Relaxed structures from a DFT study of F on C's site next to a vacancy of C in SiC (P63mc); 4H polytype

They can include metastable forms, forms that only their symmetry keeps from distorting, and reference structures, such as a clean host or a free molecule. Many lattices were held, and may come from another functional. Learned potentials proposed many of the starting structures, and made any amorphous part.

A supercell with the defect (46 C, 1 F and 48 Si atoms, charge +1), relaxed in r2SCAN:
95
Lattice="9.2337 5.3311 0 -9.2337 5.3311 0 0 5.3311 10.0772" pbc="T T T"
Si -4.599 2.663 0.016
Si -3.071 5.315 0.015
Si 3.09 5.327 0.005
Si -1.533 7.991 0.003
Si 1.555 7.978 0.004
Si -0.019 1.791 1.849
C 1.589 2.676 1.798
C 0.012 10.62 1.799
C -0.079 5.241 1.894
C -6.184 5.349 1.879
C 3.056 5.331 1.898
C -3.144 5.372 1.9
C 6.192 5.443 1.889
C -4.611 8.034 1.888
C -1.555 8.017 1.895
C 1.507 7.976 1.893
C 4.549 8.027 1.9
Si 1.509 4.408 2.503
Si -4.669 4.469 2.519
Si 4.624 4.493 2.522
Si -6.161 7.123 2.504
Si -3.094 7.141 2.523
Si -0.042 7.08 2.517
Si 3.042 7.102 2.522
Si -1.529 9.82 2.504
Si 1.524 9.777 2.502
Si -1.711 4.398 2.56
Si 6.105 7.272 2.565
F -0.597 2.128 3.336
C -1.569 4.449 4.445
C 1.498 4.373 4.403
C -6.166 7.103 4.403
C -3.08 7.137 4.415
C -0.01 7.1 4.406
C 3.053 7.091 4.413
C -4.611 9.783 4.414
C -1.504 9.845 4.407
C 1.538 9.792 4.4
C 4.603 9.774 4.413
C 6.134 7.12 4.451
Si -0.007 5.322 5.031
Si 3.063 5.303 5.036
Si -3.111 5.355 5.049
Si -4.618 8.013 5.046
Si -1.528 8.024 5.031
Si 1.526 7.996 5.024
Si 3.078 10.665 5.036
Si -7.692 7.935 5.113
Si 4.582 8.001 5.054
Si 7.552 8.076 5.141
Si -3.076 10.665 5.055
Si 0.053 10.699 5.107
C 0.007 5.314 6.907
C -4.605 8.002 6.941
C -1.525 7.997 6.912
C 1.549 7.997 6.903
C 4.62 7.991 6.929
C -3.068 10.649 6.947
C -6.153 10.651 6.918
C 3.079 10.668 6.923
C 6.141 10.664 6.92
C 0.009 10.67 6.959
C -1.536 13.318 6.962
C 1.558 13.314 6.968
Si -1.537 6.208 7.516
Si 1.545 6.216 7.528
Si 0.016 8.883 7.53
Si 3.089 8.891 7.539
Si -6.14 8.887 7.575
Si -3.049 8.868 7.591
Si 6.138 8.9 7.576
Si -4.615 11.543 7.559
Si -1.541 11.535 7.587
Si 1.55 11.541 7.595
Si 4.613 11.557 7.566
Si 0.017 14.205 7.556
C -1.523 6.165 9.38
C 1.548 6.216 9.417
C 0.057 8.896 9.39
C 3.127 8.897 9.417
C 0.018 14.169 9.428
C -3.004 8.841 9.527
C -6.138 8.884 9.464
C 6.169 8.893 9.464
C -4.606 11.541 9.453
C -1.539 11.543 9.471
C 1.545 11.534 9.48
C 4.621 11.557 9.46
Si 1.606 8.018 9.988
Si 0.013 15.929 9.986
Si -1.374 7.901 10.069
Si -0.005 10.639 10.076
Si -6.151 10.662 10.067
Si 6.169 10.683 10.067
Si -4.596 13.327 10.073

A supercell with the defect (46 C, 1 F and 48 Si atoms, charge +1), relaxed in HSE06:
95
Lattice="9.2337 5.3311 0 -9.2337 5.3311 0 0 5.3311 10.0772" pbc="T T T"
Si -4.598 2.663 0.017
Si -3.07 5.315 0.016
Si -0.006 5.306 0
Si 3.09 5.327 0.006
Si -1.533 7.991 0.003
Si 1.555 7.977 0.004
Si -0.025 1.794 1.848
C 1.587 2.676 1.796
C 0.011 10.621 1.797
C -0.087 5.234 1.896
C 3.055 5.331 1.899
C -6.186 5.35 1.879
C -3.146 5.373 1.901
C 6.195 5.452 1.89
C -4.611 8.037 1.888
C -1.556 8.018 1.896
C 1.504 7.975 1.893
C 4.547 8.028 1.901
Si 1.507 4.407 2.503
Si -4.671 4.47 2.518
Si 4.627 4.497 2.521
Si -6.161 7.124 2.503
Si -3.096 7.142 2.523
Si -0.045 7.076 2.516
Si 3.041 7.102 2.522
Si -1.529 9.823 2.503
Si 1.522 9.777 2.501
Si -1.72 4.388 2.563
Si 6.109 7.285 2.568
F -0.598 2.129 3.339
C 1.496 4.368 4.404
C -1.57 4.45 4.446
C -6.164 7.102 4.403
C -3.079 7.138 4.415
C -0.009 7.099 4.406
C 3.052 7.089 4.413
C -4.61 9.783 4.414
C -1.5 9.849 4.408
C 1.539 9.792 4.4
C 4.604 9.774 4.412
C 6.132 7.119 4.453
Si -0.006 5.321 5.03
Si 3.061 5.3 5.034
Si -3.112 5.357 5.048
Si -4.618 8.013 5.045
Si -1.527 8.027 5.029
Si 1.527 7.996 5.022
Si 3.078 10.665 5.035
Si -7.693 7.928 5.114
Si 4.579 8.001 5.054
Si 7.541 8.081 5.142
Si -3.075 10.664 5.056
Si 0.058 10.705 5.107
C 0.008 5.313 6.906
C -4.604 8.002 6.942
C -1.524 7.997 6.911
C 1.55 7.997 6.902
C 4.62 7.991 6.93
C -3.068 10.648 6.948
C -6.153 10.65 6.918
C 3.079 10.668 6.923
C 6.141 10.663 6.92
C 0.01 10.67 6.96
C -1.534 13.317 6.96
C 1.559 13.313 6.969
Si -1.537 6.207 7.512
Si 1.545 6.216 7.527
Si 0.017 8.883 7.528
Si 3.09 8.891 7.538
Si -6.139 8.887 7.575
Si -3.048 8.867 7.592
Si 6.139 8.9 7.576
Si -4.615 11.542 7.559
Si -1.54 11.534 7.587
Si 1.55 11.54 7.596
Si 4.613 11.557 7.567
Si 0.018 14.205 7.555
C -1.522 6.164 9.376
C 1.548 6.216 9.417
C 0.059 8.896 9.388
C 3.128 8.897 9.417
C 0.019 14.168 9.427
C -3 8.838 9.531
C -6.137 8.884 9.464
C 6.17 8.894 9.465
C -4.606 11.541 9.453
C -1.539 11.543 9.471
C 1.545 11.533 9.481
C 4.621 11.557 9.461
Si 1.607 8.018 9.987
Si 0.013 15.929 9.984
Si -1.371 7.899 10.056
Si -6.151 10.663 10.067
Si 6.17 10.685 10.068
Si -4.595 13.327 10.073

A supercell with the defect (46 C, 1 F and 48 Si atoms, charge +1), relaxed in PBEsol:
95
Lattice="9.2337 5.3311 0 -9.2337 5.3311 0 0 5.3311 10.0772" pbc="T T T"
Si -4.599 2.663 0.015
Si -3.072 5.315 0.014
Si -0.006 5.309 0
Si 3.09 5.327 0.006
Si -1.533 7.991 0.004
Si 1.556 7.978 0.005
Si -0.025 1.795 1.843
C 1.59 2.679 1.8
C 0.01 10.62 1.802
C -0.08 5.24 1.896
C -6.185 5.349 1.879
C 3.057 5.331 1.899
C -3.142 5.368 1.9
C 6.193 5.444 1.889
C -4.61 8.034 1.888
C -1.555 8.016 1.897
C 1.507 7.975 1.895
C 4.553 8.025 1.9
Si 1.511 4.411 2.504
Si -4.668 4.468 2.519
Si 4.627 4.495 2.522
Si -6.161 7.124 2.505
Si -3.093 7.139 2.524
Si -0.042 7.077 2.517
Si 3.045 7.102 2.523
Si -1.53 9.818 2.504
Si 1.523 9.776 2.503
Si -1.704 4.39 2.556
Si 6.116 7.27 2.561
F -0.594 2.127 3.36
C -1.567 4.448 4.441
C 1.498 4.372 4.404
C -6.169 7.103 4.403
C -3.081 7.137 4.415
C -0.009 7.101 4.406
C 3.053 7.09 4.413
C 6.136 7.118 4.448
C -4.612 9.783 4.414
C -1.503 9.846 4.407
C 1.537 9.794 4.4
C 4.604 9.773 4.411
Si -0.007 5.323 5.029
Si 3.06 5.302 5.035
Si -3.109 5.353 5.046
Si -4.621 8.013 5.046
Si -1.528 8.027 5.029
Si 1.526 7.999 5.023
Si 3.078 10.665 5.036
Si -7.702 7.934 5.111
Si 4.585 7.999 5.052
Si 7.568 8.067 5.137
Si -3.076 10.664 5.055
Si 0.05 10.708 5.103
C 0.006 5.314 6.907
C -4.605 8.002 6.941
C -1.526 7.998 6.911
C 1.549 7.998 6.903
C 4.621 7.99 6.928
C -3.069 10.648 6.948
C -6.154 10.651 6.918
C 3.079 10.668 6.923
C 6.141 10.663 6.919
C 0.008 10.673 6.959
C -1.535 13.317 6.965
C 1.557 13.313 6.968
Si -1.538 6.209 7.514
Si 1.543 6.217 7.528
Si 0.014 8.884 7.528
Si 3.09 8.891 7.537
Si -6.141 8.887 7.574
Si -3.05 8.868 7.592
Si 6.139 8.9 7.573
Si -4.616 11.543 7.558
Si -1.541 11.536 7.588
Si 1.55 11.541 7.595
Si 4.613 11.557 7.566
Si 0.016 14.206 7.557
C -1.525 6.168 9.381
C 1.546 6.217 9.419
C 0.054 8.897 9.392
C 3.128 8.897 9.417
C 0.018 14.168 9.429
C -3.004 8.84 9.527
C -6.138 8.885 9.464
C 6.169 8.893 9.464
C -4.607 11.541 9.452
C -1.54 11.544 9.473
C 1.545 11.534 9.481
C 4.62 11.557 9.46
Si 1.604 8.018 9.988
Si 0.012 15.932 9.987
Si -1.386 7.907 10.07
Si -6.152 10.663 10.067
Si 6.168 10.682 10.067
Si -4.596 13.326 10.073

A supercell with the defect (46 C, 1 F and 48 Si atoms, charge +1), relaxed in RPBE:
95
Lattice="9.2337 5.3311 0 -9.2337 5.3311 0 0 5.3311 10.0772" pbc="T T T"
Si -4.599 2.663 0.015
Si -3.072 5.315 0.015
Si -0.006 5.308 0.001
Si 3.09 5.326 0.006
Si -1.533 7.992 0.004
Si 1.556 7.978 0.005
Si -0.027 1.796 1.837
C 1.59 2.678 1.798
C 0.011 10.62 1.8
C -0.084 5.236 1.896
C -6.185 5.35 1.878
C 3.057 5.33 1.899
C -3.142 5.369 1.899
C 6.195 5.449 1.889
C -4.61 8.035 1.888
C -1.555 8.017 1.897
C 1.506 7.975 1.895
C 4.552 8.026 1.899
Si 1.509 4.409 2.504
Si -4.669 4.468 2.518
Si 4.628 4.497 2.521
Si -6.161 7.124 2.504
Si -3.093 7.139 2.524
Si -0.043 7.075 2.517
Si 3.045 7.102 2.523
Si -1.53 9.82 2.505
Si 1.523 9.777 2.502
Si -1.711 4.379 2.554
Si 6.122 7.282 2.559
F -0.58 2.12 3.366
C -1.567 4.448 4.441
C 1.496 4.367 4.404
C -6.17 7.103 4.402
C -3.08 7.138 4.415
C -0.01 7.1 4.405
C 3.053 7.089 4.413
C 6.136 7.118 4.448
C -4.611 9.783 4.413
C 1.536 9.796 4.399
C 4.604 9.773 4.411
C -1.499 9.85 4.407
Si -0.006 5.322 5.028
Si 3.059 5.299 5.034
Si -3.11 5.354 5.046
Si -4.622 8.013 5.045
Si -1.527 8.029 5.028
Si 1.525 7.999 5.022
Si 3.078 10.665 5.035
Si -7.708 7.924 5.112
Si 4.584 8 5.051
Si 7.562 8.07 5.141
Si -3.075 10.664 5.055
Si 0.055 10.718 5.105
C 0.006 5.314 6.906
C -4.604 8.002 6.942
C -1.526 7.998 6.91
C 1.549 7.998 6.902
C 4.621 7.99 6.928
C -3.069 10.648 6.948
C -6.154 10.65 6.917
C 3.078 10.668 6.923
C 6.141 10.663 6.919
C 0.008 10.673 6.961
C -1.534 13.317 6.966
C 1.557 13.313 6.97
Si -1.538 6.21 7.513
Si 1.543 6.217 7.526
Si 0.014 8.884 7.527
Si 3.089 8.891 7.537
Si -6.141 8.887 7.574
Si -3.05 8.868 7.593
Si 6.139 8.9 7.574
Si -4.616 11.542 7.558
Si -1.541 11.535 7.589
Si 1.55 11.54 7.597
Si 4.613 11.557 7.566
Si 0.017 14.206 7.557
C -1.526 6.168 9.38
C 1.547 6.217 9.417
C 0.053 8.897 9.391
C 3.128 8.898 9.416
C 0.018 14.168 9.429
C -3.003 8.84 9.529
C -6.138 8.884 9.463
C 6.169 8.894 9.464
C -4.607 11.541 9.452
C -1.54 11.544 9.473
C 1.545 11.534 9.482
C 4.62 11.557 9.46
Si 1.604 8.018 9.987
Si 0.012 15.932 9.985
Si -1.383 7.906 10.071
Si -6.152 10.663 10.066
Si 6.169 10.683 10.068
Si -4.596 13.326 10.072
